Relaxed point defects in CaB2C6 (Amm2)

Each is one defect in a periodic cell, named by the atoms that it adds and removes. Nearby atoms may have rearranged, and its site needn't be the most stable one. Unless it was free, the lattice is the bulk crystal's, which may come from another functional.

One Ca vacancy (B16C48Ca7, charge -2), loosely relaxed in r2SCAN+rVV10:
71
Lattice="-8.8153 -5.1454 0 -8.8153 5.1454 0 0 -5.1454 -9.0129" pbc="T T T"
Ca -13.208 -5.145 -8.95
Ca -8.81 -5.146 -8.923
Ca -4.416 -5.147 -8.948
C -11.006 -6.455 -8.267
C -6.614 -6.448 -8.264
C -15.428 -3.861 -8.274
C -2.194 -3.864 -8.275
C -11.006 -3.845 -8.265
C -6.618 -3.839 -8.264
C -11.015 -1.291 -8.276
C -6.612 -1.283 -8.276
C -11.023 -7.725 -7.541
C -6.603 -7.72 -7.543
C -15.412 -5.142 -7.536
C -11.004 -5.148 -7.525
C -6.618 -5.141 -7.522
C -2.211 -5.148 -7.541
C -11.022 -2.571 -7.541
C -6.602 -2.563 -7.541
B -11.006 -5.149 -5.988
B -6.622 -5.144 -5.985
B -15.42 -2.57 -6.012
B -11.022 -2.576 -6.01
B -6.608 -2.571 -6.01
B -2.204 -2.578 -6.011
B -11.037 -0.004 -6.002
B -6.588 0.004 -5.998
C -11.01 -6.433 -5.209
C -6.617 -6.428 -5.205
C -15.41 -3.857 -5.207
C -11.008 -3.863 -5.208
C -6.617 -3.858 -5.205
C -2.217 -3.866 -5.208
C -11.033 -1.285 -5.208
C -6.594 -1.28 -5.208
Ca -13.217 -2.576 -4.442
Ca -8.812 -2.566 -4.446
Ca -4.409 -2.576 -4.44
Ca -8.813 2.566 -4.443
C -11.022 -3.882 -3.761
C -6.603 -3.876 -3.758
C -15.421 -1.271 -3.758
C -11.02 -1.278 -3.762
C -6.608 -1.272 -3.763
C -2.206 -1.275 -3.761
C -11.02 1.27 -3.763
C -6.608 1.273 -3.762
C -11.027 -5.149 -3.026
C -6.599 -5.144 -3.027
C -15.418 -2.571 -3.019
C -11.021 -2.576 -3.02
C -6.604 -2.569 -3.02
C -2.208 -2.573 -3.019
C -11.011 -0.002 -3.033
C -6.614 0.002 -3.029
B -11.031 -2.583 -1.475
B -6.59 -2.579 -1.475
B -15.427 0.002 -1.482
B -10.99 -0.004 -1.499
B -6.633 0 -1.494
B -2.198 -0.004 -1.482
B -11.032 2.575 -1.474
B -6.595 2.581 -1.474
C -11.055 -3.861 -0.695
C -6.567 -3.857 -0.693
C -15.382 -1.284 -0.695
C -10.996 -1.291 -0.7
C -6.627 -1.288 -0.697
C -2.243 -1.289 -0.695
C -10.997 1.286 -0.698
C -6.628 1.292 -0.697

One Ca vacancy (B16C48Ca7, charge -1, atomic moments summing to 0.5 μB), relaxed in r2SCAN+rVV10:
71
Lattice="-8.8153 -5.1454 0 -8.8153 5.1454 0 0 -5.1454 -9.0129" pbc="T T T"
Ca -13.222 -5.146 -8.963
Ca -4.402 -5.147 -8.962
Ca -8.812 -5.146 -8.932
C -11.01 -6.452 -8.266
C -6.613 -6.449 -8.265
C -15.443 -3.859 -8.275
C -2.18 -3.864 -8.276
C -11.01 -3.845 -8.265
C -6.615 -3.841 -8.264
C -10.999 -1.288 -8.276
C -6.628 -1.284 -8.274
C -11.017 -7.726 -7.543
C -6.608 -7.722 -7.54
C -15.434 -5.142 -7.539
C -11.01 -5.147 -7.526
C -6.613 -5.143 -7.525
C -2.19 -5.147 -7.539
C -11.017 -2.568 -7.542
C -6.608 -2.564 -7.541
B -11.01 -5.149 -5.985
B -6.616 -5.144 -5.985
B -15.421 -2.573 -6.004
B -11.019 -2.575 -6.007
B -6.608 -2.571 -6.006
B -2.203 -2.576 -6.007
B -11.026 -0.003 -5.996
B -6.598 0.001 -5.997
C -11.012 -6.432 -5.206
C -6.613 -6.428 -5.205
C -15.414 -3.861 -5.206
C -11.011 -3.863 -5.207
C -6.614 -3.859 -5.206
C -2.212 -3.863 -5.207
C -11.028 -1.286 -5.208
C -6.597 -1.281 -5.206
Ca -13.217 -2.576 -4.447
Ca -8.812 -2.569 -4.449
Ca -4.408 -2.577 -4.446
Ca -8.813 2.566 -4.445
C -11.019 -3.877 -3.759
C -6.606 -3.874 -3.759
C -15.422 -1.272 -3.758
C -11.019 -1.276 -3.762
C -6.607 -1.275 -3.76
C -2.203 -1.275 -3.758
C -11.02 1.27 -3.762
C -6.607 1.275 -3.761
C -11.021 -5.147 -3.028
C -6.605 -5.143 -3.027
C -15.419 -2.57 -3.016
C -11.02 -2.574 -3.019
C -6.605 -2.571 -3.016
C -2.207 -2.575 -3.019
C -11.012 -0.002 -3.032
C -6.613 0.002 -3.034
B -11.024 -2.583 -1.473
B -6.599 -2.579 -1.47
B -15.447 0 -1.482
B -10.997 -0.003 -1.495
B -6.627 0.001 -1.496
B -2.179 -0.003 -1.482
B -11.025 2.577 -1.473
B -6.601 2.579 -1.47
C -11.036 -3.862 -0.696
C -6.588 -3.859 -0.695
C -15.404 -1.284 -0.694
C -11.001 -1.291 -0.699
C -6.623 -1.286 -0.698
C -2.222 -1.288 -0.695
C -11.001 1.288 -0.698
C -6.624 1.289 -0.697

One B vacancy (B15C48Ca8, charge +1), loosely relaxed in r2SCAN+rVV10:
71
Lattice="-8.8153 -5.1454 0 -8.8153 5.1454 0 0 -5.1454 -9.0129" pbc="T T T"
Ca -13.202 -5.148 -8.957
Ca -8.815 -0.003 -8.971
Ca -8.871 -5.142 -8.888
Ca -4.336 -5.147 -8.855
C -11.034 -6.446 -8.257
C -15.417 -3.807 -8.288
C -11.036 -3.844 -8.257
C -2.165 -3.844 -8.257
C -10.983 -1.301 -8.257
C -6.601 -1.342 -8.289
C -6.607 -6.352 -8.232
C -6.609 -3.943 -8.231
C -6.606 -7.681 -7.559
C -15.417 -5.146 -7.578
C -6.606 -2.611 -7.56
C -11.008 -7.715 -7.529
C -11.053 -5.142 -7.515
C -2.145 -5.142 -7.515
C -11.01 -2.57 -7.529
C -6.614 -5.145 -7.421
B -11.065 -5.144 -5.977
B -11.016 -2.572 -5.999
B -6.618 -2.613 -6.02
B -2.198 -2.572 -5.999
B -15.433 -2.532 -6.018
B -10.962 0.001 -5.976
B -6.615 -0.002 -6.047
B -6.615 -5.146 -5.9
C -15.435 -3.859 -5.281
C -6.616 -1.287 -5.28
C -11.056 -6.428 -5.196
C -11.056 -3.858 -5.196
C -6.617 -3.853 -5.15
C -2.164 -3.858 -5.195
C -10.983 -1.282 -5.195
C -6.616 -6.436 -5.15
Ca -4.374 -2.634 -4.468
Ca -13.192 -2.51 -4.466
Ca -8.851 -7.649 -4.446
Ca -8.852 -2.633 -4.449
C -11.048 -3.872 -3.751
C -11.001 -1.272 -3.75
C -6.622 -1.31 -3.801
C -2.232 -1.272 -3.751
C -10.999 1.273 -3.751
C -6.624 1.306 -3.8
C -6.61 -3.861 -3.712
C -15.425 -1.288 -3.711
C -6.71 0 -3.403
C -11.044 -5.143 -3.022
C -6.602 -5.146 -2.999
C -15.423 -2.609 -2.999
C -11.025 -2.57 -3.011
C -2.209 -2.57 -3.011
C -6.608 -2.535 -3
C -11.007 0.003 -3.022
B -11.017 -2.572 -1.47
B -6.596 -2.347 -1.469
B -15.412 -0.003 -1.485
B -11.023 0.001 -1.491
B -2.197 0.001 -1.49
B -6.591 2.34 -1.469
B -11.018 2.574 -1.47
C -11 -3.855 -0.688
C -6.598 -3.752 -0.713
C -15.411 -1.395 -0.714
C -11.025 -1.286 -0.688
C -2.185 -1.286 -0.688
C -6.595 -0.891 -0.659
C -6.595 0.889 -0.657
C -11.028 1.291 -0.688

One B vacancy (B15C48Ca8, charge -1), loosely relaxed in r2SCAN+rVV10:
71
Lattice="-8.8153 -5.1454 0 -8.8153 5.1454 0 0 -5.1454 -9.0129" pbc="T T T"
Ca -17.549 -5.143 -8.929
Ca -4.289 -5.151 -8.843
Ca -13.209 -5.145 -8.829
C -10.973 -6.434 -8.267
C -10.973 -3.858 -8.266
C -15.365 -3.796 -8.27
C -2.11 -3.839 -8.257
C -6.549 -1.352 -8.269
C -10.925 -1.307 -8.257
C -6.542 -6.345 -8.168
C -6.535 -3.948 -8.168
C -15.377 -5.144 -7.555
C -10.973 -7.709 -7.534
C -6.531 -7.679 -7.517
C -10.979 -5.143 -7.53
C -2.107 -5.143 -7.513
C -10.974 -2.577 -7.534
C -6.526 -2.613 -7.519
C -6.519 -5.144 -7.36
B -11.04 -5.145 -5.989
B -15.356 -2.554 -5.988
B -11.061 -2.574 -6.001
B -6.537 -2.593 -5.989
B -2.243 -2.57 -6.001
B -11.012 0 -5.977
B -6.536 -0.003 -6.029
B -6.585 -5.148 -5.852
C -11.064 -6.426 -5.2
C -15.353 -3.867 -5.241
C -11.066 -3.861 -5.2
C -2.238 -3.857 -5.198
C -11.055 -1.285 -5.198
C -6.543 -1.282 -5.24
C -6.623 -6.445 -5.111
C -6.621 -3.846 -5.113
Ca -8.834 -7.713 -4.581
Ca -8.84 -2.578 -4.577
Ca -13.29 -2.609 -4.299
Ca -4.468 -2.531 -4.299
C -11.031 -3.873 -3.757
C -11.062 -1.277 -3.756
C -2.211 -1.273 -3.757
C -6.801 -1.227 -3.821
C -6.802 1.222 -3.822
C -11.061 1.275 -3.756
C -6.674 -3.842 -3.675
C -15.492 -1.308 -3.673
C -7.229 -0.001 -3.191
C -11.008 -5.144 -3.023
C -6.651 -5.146 -2.969
C -15.562 -2.658 -2.983
C -11.019 -2.571 -3.015
C -2.2 -2.57 -3.015
C -6.745 -2.487 -2.985
C -11.109 0.002 -3.023
B -11.004 -2.571 -1.47
B -6.597 -2.318 -1.453
B -15.396 -0.002 -1.462
B -11.191 0 -1.492
B -2.117 0 -1.49
B -6.595 2.316 -1.453
B -11.002 2.572 -1.471
Ca -8.718 0.016 -1.201
C -10.919 -3.854 -0.689
C -6.562 -3.74 -0.695
C -15.379 -1.403 -0.693
C -11.069 -1.283 -0.694
C -2.099 -1.288 -0.689
C -11.071 1.287 -0.694
C -6.511 -0.892 -0.568
C -6.506 0.894 -0.572

One C vacancy (B16C47Ca8, charge +2), loosely relaxed in r2SCAN+rVV10:
71
Lattice="-8.8153 -5.1454 0 -8.8153 5.1454 0 0 -5.1454 -9.0129" pbc="T T T"
Ca -13.18 -5.169 -8.943
Ca -8.858 -5.136 -8.928
Ca -4.367 -5.137 -8.927
Ca -8.861 -0.022 -8.945
C -11.01 -6.457 -8.265
C -6.613 -6.432 -8.256
C -11.032 -3.855 -8.263
C -2.193 -3.855 -8.263
C -15.428 -3.837 -8.301
C -11.031 -1.311 -8.265
C -6.613 -3.836 -8.238
C -6.613 -1.288 -8.247
C -6.613 -7.736 -7.555
C -11.002 -7.727 -7.536
C -11.023 -5.154 -7.524
C -2.202 -5.154 -7.524
C -15.428 -5.099 -7.528
C -6.612 -5.144 -7.512
C -11.039 -2.581 -7.536
C -6.613 -2.552 -7.524
B -15.428 -2.561 -6.055
B -11.023 -5.156 -5.984
B -6.613 -5.165 -5.982
B -11.056 -2.583 -6.007
B -2.169 -2.583 -6.007
B -6.612 -2.535 -6.003
B -11.017 -0.011 -5.984
B -6.613 0.036 -6.011
C -6.612 -6.497 -5.184
C -10.999 -6.439 -5.202
C -11.046 -3.871 -5.203
C -2.178 -3.871 -5.203
C -6.613 -3.849 -5.204
C -11.044 -1.293 -5.202
C -6.612 -1.203 -5.189
Ca -8.874 -2.584 -4.518
Ca -4.352 -2.587 -4.519
Ca -13.184 -2.608 -4.388
Ca -8.856 2.545 -4.389
C -11.017 -3.885 -3.758
C -6.613 -3.858 -3.772
C -11.021 -1.283 -3.759
C -2.205 -1.283 -3.759
C -11.023 1.261 -3.758
C -15.427 -1.275 -3.741
C -6.611 -1.273 -3.75
C -6.613 1.28 -3.625
C -11.018 -5.154 -3.03
C -6.613 -5.144 -3.045
C -15.428 -2.572 -3.004
C -11.002 -2.581 -3.017
C -6.613 -2.551 -3.042
C -2.224 -2.581 -3.017
C -11.022 -0.009 -3.03
C -6.611 0.02 -3.023
B -10.997 -2.582 -1.476
B -6.613 -2.559 -1.477
B -15.429 0.003 -1.495
B -11.019 -0.009 -1.497
B -6.611 0.018 -1.457
B -2.206 -0.009 -1.497
B -11.044 2.563 -1.476
B -6.613 2.581 -1.436
C -11.007 -3.865 -0.696
C -6.613 -3.853 -0.709
C -15.429 -1.267 -0.681
C -11.006 -1.296 -0.695
C -6.612 -1.281 -0.688
C -2.22 -1.297 -0.695
C -11.033 1.28 -0.695
C -6.612 1.298 -0.67

One C vacancy (B16C47Ca8, charge -2), loosely relaxed in r2SCAN+rVV10:
71
Lattice="-8.8153 -5.1454 0 -8.8153 5.1454 0 0 -5.1454 -9.0129" pbc="T T T"
Ca -8.8 -5.256 -8.997
Ca -4.373 -5.129 -8.953
Ca -13.392 -4.866 -8.768
Ca -17.407 -4.788 -8.593
C -6.609 -6.45 -8.335
C -6.606 -3.916 -8.312
C -6.627 -1.434 -8.263
C -11.084 -6.408 -8.244
C -10.991 -3.817 -8.246
C -2.206 -3.81 -8.243
C -10.943 -1.264 -8.246
C -6.819 -7.666 -7.673
C -6.593 -5.18 -7.565
C -6.595 -2.699 -7.555
C -11.054 -7.681 -7.513
C -15.368 -5.398 -7.515
C -11.026 -5.112 -7.504
C -2.183 -5.109 -7.5
C -10.989 -2.539 -7.515
B -15.505 -2.646 -6.127
B -6.611 -5.199 -6.023
B -11.022 -5.117 -5.964
B -6.596 -2.659 -6.025
B -11.016 -2.544 -5.984
B -2.221 -2.541 -5.983
B -6.576 -0.087 -6.029
B -11.018 0.029 -5.964
C -6.623 -6.486 -5.258
C -15.461 -3.914 -5.283
C -11.031 -6.399 -5.177
C -6.609 -3.93 -5.216
C -11.021 -3.832 -5.181
C -2.205 -3.83 -5.181
C -6.604 -1.368 -5.221
C -11.017 -1.256 -5.178
Ca -13.258 -2.602 -4.454
Ca -8.795 -2.605 -4.417
Ca -4.411 -2.589 -4.426
Ca -8.815 2.571 -4.445
C -6.606 -3.928 -3.768
C -15.442 -1.322 -3.792
C -6.6 -1.314 -3.783
C -6.628 1.236 -3.841
C -11.015 -3.846 -3.735
C -11.036 -1.247 -3.737
C -2.189 -1.242 -3.734
C -11.02 1.3 -3.737
C -15.463 -2.615 -3.064
C -6.582 -0.023 -3.091
C -6.631 -5.182 -3.029
C -10.978 -5.113 -3.001
C -6.573 -2.616 -3.043
C -11.038 -2.542 -2.993
C -2.187 -2.54 -2.991
C -11.045 0.03 -3.005
B -6.547 -0.002 -1.559
B -6.525 -2.566 -1.492
B -11.062 -2.54 -1.452
B -11.088 0.033 -1.469
B -2.096 0.034 -1.463
B -6.685 2.549 -1.515
B -10.96 2.607 -1.452
B -15.505 -0.021 -1.441
C -6.485 -1.258 -0.759
C -10.988 -3.821 -0.668
C -6.66 -3.805 -0.723
C -15.538 -1.34 -0.698
C -11.118 -1.252 -0.67
C -2.09 -1.251 -0.666
C -11.006 1.32 -0.673
C -6.624 1.261 -0.743

One C vacancy (B16C47Ca8, charge +1, atomic moments summing to 0.5 μB), loosely relaxed in r2SCAN+rVV10:
71
Lattice="-8.8153 -5.1454 0 -8.8153 5.1454 0 0 -5.1454 -9.0129" pbc="T T T"
Ca -13.201 -5.145 -8.945
Ca -8.841 -5.148 -8.93
Ca -4.384 -5.148 -8.93
Ca -8.839 0.001 -8.948
C -11.018 -6.454 -8.26
C -6.613 -6.438 -8.259
C -11.023 -3.852 -8.259
C -2.202 -3.852 -8.26
C -15.428 -3.844 -8.312
C -11.024 -1.308 -8.26
C -6.613 -1.29 -8.254
C -6.613 -3.84 -8.247
C -6.613 -7.746 -7.56
C -11.014 -7.724 -7.53
C -11.021 -5.15 -7.52
C -2.204 -5.15 -7.52
C -15.428 -5.098 -7.529
C -6.613 -5.149 -7.516
C -11.027 -2.578 -7.53
C -6.612 -2.557 -7.529
B -15.427 -2.606 -6.051
B -11.015 -5.152 -5.98
B -6.613 -5.177 -5.983
B -11.035 -2.579 -5.999
B -2.19 -2.579 -5.999
B -6.612 -2.532 -6.005
B -11.026 -0.007 -5.979
B -6.611 0.06 -6.004
C -6.612 -6.517 -5.195
C -11.004 -6.435 -5.197
C -11.021 -3.867 -5.198
C -6.613 -3.854 -5.21
C -2.203 -3.867 -5.198
C -11.038 -1.289 -5.197
C -6.612 -1.197 -5.192
Ca -8.845 -2.557 -4.454
Ca -4.38 -2.559 -4.453
Ca -13.207 -2.611 -4.407
Ca -8.834 2.539 -4.408
C -11.012 -3.88 -3.753
C -6.613 -3.872 -3.772
C -15.427 -1.283 -3.756
C -11.026 -1.28 -3.753
C -6.612 -1.271 -3.753
C -2.2 -1.28 -3.753
C -11.028 1.265 -3.753
C -6.613 1.279 -3.659
C -11.017 -5.15 -3.025
C -6.613 -5.149 -3.043
C -15.428 -2.575 -3.023
C -11.012 -2.578 -3.012
C -6.613 -2.566 -3.037
C -2.213 -2.578 -3.012
C -11.024 -0.005 -3.025
C -6.613 0.013 -3.042
B -11.013 -2.579 -1.471
B -6.613 -2.562 -1.492
B -15.428 -0.001 -1.507
B -11.019 -0.007 -1.493
B -6.612 0.011 -1.475
B -2.206 -0.007 -1.493
B -11.028 2.566 -1.471
B -6.613 2.575 -1.452
C -11.02 -3.863 -0.691
C -6.613 -3.853 -0.723
C -15.428 -1.274 -0.689
C -11.016 -1.293 -0.69
C -6.612 -1.287 -0.696
C -2.21 -1.293 -0.691
C -11.022 1.282 -0.691
C -6.613 1.292 -0.683

One C vacancy (B16C47Ca8, charge -1, atomic moments summing to 0.7 μB), loosely relaxed in r2SCAN+rVV10:
71
Lattice="-8.8153 -5.1454 0 -8.8153 5.1454 0 0 -5.1454 -9.0129" pbc="T T T"
Ca -8.826 -5.192 -9.002
Ca -4.392 -5.192 -9
Ca -8.667 -10.019 -8.721
Ca -13.358 -4.864 -8.74
C -6.61 -6.473 -8.361
C -6.609 -3.925 -8.312
C -6.6 -1.444 -8.28
C -11.082 -6.406 -8.236
C -10.999 -3.811 -8.234
C -2.218 -3.811 -8.235
C -10.951 -1.261 -8.237
C -6.61 -7.732 -7.72
C -6.611 -5.203 -7.582
C -6.609 -2.702 -7.558
C -11.049 -7.679 -7.506
C -15.407 -5.453 -7.464
C -11.026 -5.107 -7.495
C -2.193 -5.108 -7.496
C -10.985 -2.533 -7.505
B -15.429 -2.662 -6.146
B -6.616 -5.203 -6.037
B -11.024 -5.113 -5.954
B -6.616 -2.667 -6.027
B -11.011 -2.539 -5.975
B -2.217 -2.539 -5.975
B -6.609 -0.08 -5.998
B -11.018 0.033 -5.955
C -6.616 -6.491 -5.277
C -15.428 -3.907 -5.275
C -11.032 -6.396 -5.172
C -6.617 -3.936 -5.221
C -11.026 -3.827 -5.172
C -2.204 -3.827 -5.173
C -6.616 -1.374 -5.227
C -11.014 -1.251 -5.172
Ca -13.24 -2.573 -4.46
Ca -8.805 2.571 -4.458
Ca -8.811 -2.593 -4.424
Ca -4.421 -2.594 -4.425
C -6.615 -3.923 -3.771
C -15.428 -1.317 -3.798
C -6.617 -1.316 -3.788
C -6.614 1.24 -3.833
C -11.024 -3.841 -3.725
C -11.037 -1.241 -3.728
C -2.193 -1.242 -3.727
C -11.023 1.304 -3.726
C -15.428 -2.606 -3.07
C -6.613 -0.023 -3.099
C -6.613 -5.169 -3.025
C -10.988 -5.111 -2.997
C -6.616 -2.613 -3.046
C -11.042 -2.537 -2.987
C -2.187 -2.538 -2.987
C -11.054 0.034 -2.997
B -6.61 0.009 -1.569
B -6.617 -2.568 -1.499
B -11.103 0.037 -1.46
B -2.112 0.038 -1.46
B -6.607 2.557 -1.52
B -11.07 -2.536 -1.444
B -15.431 0.012 -1.421
B -10.964 2.609 -1.444
C -6.61 -1.25 -0.785
C -11.007 -3.82 -0.664
C -15.417 -1.326 -0.708
C -11.124 -1.248 -0.663
C -2.091 -1.248 -0.663
C -11.023 1.326 -0.664
C -6.608 1.269 -0.746
C -6.617 -3.767 -0.646

One interstitial Ca atom (B16C48Ca9, charge +2), loosely relaxed in r2SCAN+rVV10:
73
Lattice="-8.8153 -5.1454 0 -8.8153 5.1454 0 0 -5.1454 -9.0129" pbc="T T T"
Ca -13.229 -5.24 -9.002
Ca -4.396 -5.243 -9.007
Ca -8.813 0.007 -8.93
Ca -8.812 -4.813 -8.509
C -10.994 -6.447 -8.26
C -6.634 -6.45 -8.257
C -15.409 -3.849 -8.265
C -11.12 -3.844 -8.267
C -6.506 -3.845 -8.265
C -2.217 -3.847 -8.264
C -11.023 -1.3 -8.27
C -6.605 -1.299 -8.268
C -11.03 -7.715 -7.54
C -6.595 -7.718 -7.537
C -15.413 -5.145 -7.528
C -11.111 -5.146 -7.526
C -6.512 -5.148 -7.526
C -2.213 -5.145 -7.531
C -11.076 -2.574 -7.535
C -6.548 -2.575 -7.535
B -11.127 -5.151 -5.987
B -6.497 -5.151 -5.987
B -15.399 -2.574 -6.003
B -11.128 -2.573 -6.008
B -6.497 -2.573 -6.008
B -2.227 -2.572 -6.006
B -11.008 0 -5.99
B -6.618 -0.002 -5.987
C -11.03 -6.429 -5.204
C -6.596 -6.43 -5.205
C -15.423 -3.861 -5.203
C -11.153 -3.866 -5.206
C -6.469 -3.866 -5.207
C -2.204 -3.859 -5.205
C -10.993 -1.288 -5.215
C -6.632 -1.29 -5.21
Ca -8.808 -2.961 -4.962
Ca -8.811 -7.689 -4.491
Ca -13.226 -2.523 -4.339
Ca -4.398 -2.522 -4.335
C -11.025 -3.881 -3.766
C -6.601 -3.887 -3.767
C -15.437 -1.277 -3.763
C -10.956 -1.279 -3.778
C -6.669 -1.28 -3.773
C -2.188 -1.277 -3.762
C -10.989 1.279 -3.767
C -6.638 1.283 -3.765
C -11.001 -5.144 -3.039
C -6.623 -5.147 -3.034
C -15.453 -2.57 -3.018
C -10.93 -2.578 -3.026
C -6.693 -2.584 -3.029
C -2.172 -2.573 -3.02
C -10.961 0.002 -3.034
C -6.665 0.004 -3.034
Ca -8.81 -1.253 -2.275
B -10.987 -2.584 -1.473
B -6.638 -2.583 -1.475
B -15.438 -0.001 -1.5
B -10.988 0.014 -1.487
B -6.638 0.011 -1.487
B -2.187 0 -1.505
B -11.02 2.575 -1.48
B -6.607 2.572 -1.477
C -11.034 -3.861 -0.696
C -6.592 -3.86 -0.696
C -15.441 -1.287 -0.696
C -10.892 -1.283 -0.693
C -6.733 -1.284 -0.691
C -2.184 -1.284 -0.698
C -11.069 1.296 -0.693
C -6.557 1.292 -0.692

One interstitial Ca atom (B16C48Ca9, charge +1, atomic moments summing to 0.4 μB), loosely relaxed in r2SCAN+rVV10:
73
Lattice="-8.8153 -5.1454 0 -8.8153 5.1454 0 0 -5.1454 -9.0129" pbc="T T T"
Ca -4.396 -5.252 -8.984
Ca -13.229 -5.249 -8.982
Ca -8.812 0.007 -8.917
Ca -8.812 -4.725 -8.566
C -10.98 -6.445 -8.26
C -6.644 -6.445 -8.259
C -15.411 -3.846 -8.265
C -11.132 -3.844 -8.27
C -6.491 -3.844 -8.27
C -2.214 -3.846 -8.265
C -11.02 -1.3 -8.27
C -6.605 -1.3 -8.269
C -11.02 -7.714 -7.539
C -6.604 -7.714 -7.538
C -15.419 -5.144 -7.528
C -11.099 -5.145 -7.523
C -6.525 -5.145 -7.523
C -2.207 -5.144 -7.529
C -11.078 -2.573 -7.537
C -6.546 -2.573 -7.537
B -11.126 -5.15 -5.988
B -6.498 -5.15 -5.987
B -15.411 -2.573 -6.006
B -11.114 -2.573 -6.009
B -6.511 -2.572 -6.009
B -2.214 -2.573 -6.006
B -10.998 -0.001 -5.991
B -6.628 -0.002 -5.99
C -11.021 -6.43 -5.203
C -6.604 -6.43 -5.203
C -15.425 -3.86 -5.204
C -11.178 -3.865 -5.204
C -6.446 -3.864 -5.204
C -2.201 -3.86 -5.204
C -10.976 -1.29 -5.215
C -6.651 -1.29 -5.213
Ca -8.812 -3.074 -4.89
Ca -8.813 -7.698 -4.479
Ca -13.226 -2.503 -4.358
Ca -4.399 -2.503 -4.357
C -11.05 -3.884 -3.768
C -6.575 -3.885 -3.768
C -15.437 -1.277 -3.763
C -10.953 -1.278 -3.779
C -6.672 -1.278 -3.778
C -2.188 -1.277 -3.764
C -10.995 1.278 -3.767
C -6.631 1.279 -3.767
C -11.009 -5.146 -3.035
C -6.616 -5.147 -3.033
C -15.447 -2.572 -3.02
C -10.937 -2.581 -3.027
C -6.689 -2.583 -3.027
C -2.179 -2.573 -3.021
C -10.967 0.001 -3.035
C -6.658 0.002 -3.036
Ca -8.813 -1.262 -2.285
B -10.993 -2.583 -1.473
B -6.633 -2.582 -1.473
B -15.443 -0.001 -1.501
B -10.991 0.014 -1.488
B -6.635 0.014 -1.488
B -2.182 -0.001 -1.503
B -11.031 2.574 -1.481
B -6.593 2.573 -1.48
C -11.034 -3.86 -0.694
C -6.592 -3.858 -0.694
C -15.443 -1.287 -0.698
C -10.896 -1.284 -0.692
C -6.729 -1.284 -0.691
C -2.181 -1.286 -0.699
C -11.093 1.295 -0.693
C -6.531 1.294 -0.692

One interstitial B atom (B17C48Ca8, charge +1), loosely relaxed in r2SCAN+rVV10:
73
Lattice="-8.8153 -5.1454 0 -8.8153 5.1454 0 0 -5.1454 -9.0129" pbc="T T T"
Ca -4.366 -5.111 -8.855
Ca -13.216 -5.21 -8.848
C -6.632 -6.452 -8.273
C -11.04 -6.44 -8.263
C -15.406 -3.859 -8.284
C -6.675 -3.856 -8.284
C -11.03 -3.841 -8.264
C -2.19 -3.84 -8.264
C -11.004 -1.296 -8.264
C -6.666 -1.309 -8.28
C -6.644 -7.716 -7.561
C -6.67 -2.584 -7.551
C -10.998 -7.711 -7.534
C -6.678 -5.153 -7.546
C -15.48 -5.148 -7.544
C -11.005 -5.137 -7.524
C -2.165 -5.137 -7.52
C -11.01 -2.565 -7.536
B -11.015 -5.138 -5.982
B -6.687 -5.143 -5.997
B -15.499 -2.569 -6.021
B -11.007 -2.567 -6.002
B -6.667 -2.578 -6.016
B -2.171 -2.565 -6.006
B -10.992 0.005 -5.98
B -6.65 -0.002 -6.003
C -11.041 -6.421 -5.201
C -6.673 -6.427 -5.218
C -15.481 -3.856 -5.218
C -11.029 -3.851 -5.198
C -6.684 -3.857 -5.201
C -2.171 -3.854 -5.201
C -11.047 -1.278 -5.2
C -6.584 -1.286 -5.224
Ca -4.362 -2.666 -4.554
Ca -13.237 -2.564 -4.513
Ca -0.068 -2.529 -4.388
Ca -8.878 -2.464 -4.261
C -11.076 -3.865 -3.757
C -6.644 -3.885 -3.766
C -15.467 -1.274 -3.774
C -11.114 -1.266 -3.755
C -6.459 -1.254 -3.805
C -2.252 -1.265 -3.755
C -11.048 1.275 -3.755
C -6.627 1.293 -3.785
C -6.494 0.004 -3.061
C -11.07 -5.137 -3.026
C -6.631 -5.143 -3.04
C -15.456 -2.57 -3.033
C -11.14 -2.564 -3.017
C -2.255 -2.565 -3.015
C -6.506 -2.545 -3.013
C -11.118 0.008 -3.028
B -7.644 -1.516 -1.991
B -11.123 -2.564 -1.476
B -6.271 -2.615 -1.473
B -15.389 -0.014 -1.507
B -11.142 0.006 -1.496
B -6.505 0.013 -1.527
B -2.244 0.006 -1.496
B -11.065 2.577 -1.475
B -6.664 2.564 -1.491
C -6.458 -3.88 -0.702
C -11.058 -3.847 -0.694
C -15.48 -1.295 -0.708
C -11.136 -1.281 -0.691
C -6.455 -1.306 -0.734
C -2.215 -1.281 -0.695
C -11.083 1.293 -0.694
C -6.656 1.278 -0.713
Ca -8.896 -0.061 -0.104
Ca -8.851 -5.086 -0.02
